Relaxed structures from a DFT study of a free-standing (-101) film of 8 cation layers cut from monoclinic (P21/c) HfO2; with 1 HCl taken up on each face per 35 Å² cell

They can include metastable forms, forms that only their symmetry keeps from distorting, and reference structures, such as a clean host or a free molecule. Many lattices were held, and may come from another functional. Learned potentials proposed many of the starting structures, and made any amorphous part.

A film (2 Cl, 2 H, 16 Hf and 32 O atoms), relaxed in r2SCAN+rVV10:
52
Lattice="5.1829 0 0 0 6.6928 0 0 0 33.1" pbc="T T F"
Cl 2.471 2.35 7.007
H 1.585 4.997 7.764
O 2.021 4.838 8.607
Hf 2.452 2.737 9.364
O 1.384 0.895 9.579
O 3.84 1.254 9.809
Hf 2.75 6.168 10.019
O 3.612 4.19 10.33
O 0.954 3.087 10.703
Hf 0.214 1.137 11.253
O 1.305 5.82 11.46
O 3.968 6.276 11.773
Hf 4.977 4.326 11.856
O 4.293 2.437 12.436
O 1.725 1.293 12.69
Hf 2.381 6.075 13.344
O 1.336 4.1 13.454
O 3.848 4.562 13.715
Hf 2.804 2.597 13.839
O 3.459 0.674 14.486
O 0.858 6.261 14.674
Hf 0.212 4.325 15.287
O 1.257 2.355 15.427
O 3.928 2.829 15.687
Hf 4.972 0.863 15.846
O 4.327 5.62 16.466
O 1.735 4.522 16.635
Hf 2.38 2.586 17.255
O 1.337 0.621 17.413
O 3.847 1.093 17.673
Hf 2.803 5.817 17.813
O 3.448 3.881 18.427
O 0.865 2.776 18.614
Hf 0.211 0.853 19.262
O 1.255 5.581 19.385
O 3.926 6.043 19.647
Hf 4.971 4.068 19.756
O 4.316 2.157 20.411
O 1.699 1.013 20.665
Hf 2.383 5.816 21.245
O 1.375 3.867 21.327
O 3.894 4.322 21.64
Hf 2.804 2.314 21.847
O 3.544 0.363 22.396
O 1.019 5.952 22.771
Hf 0.156 3.975 23.082
O 1.246 2.196 23.291
O 3.972 2.556 23.52
Hf 5.04 0.713 23.737
O 4.611 5.305 24.494
H 4.174 5.146 25.336
Cl 5.05 1.103 26.093
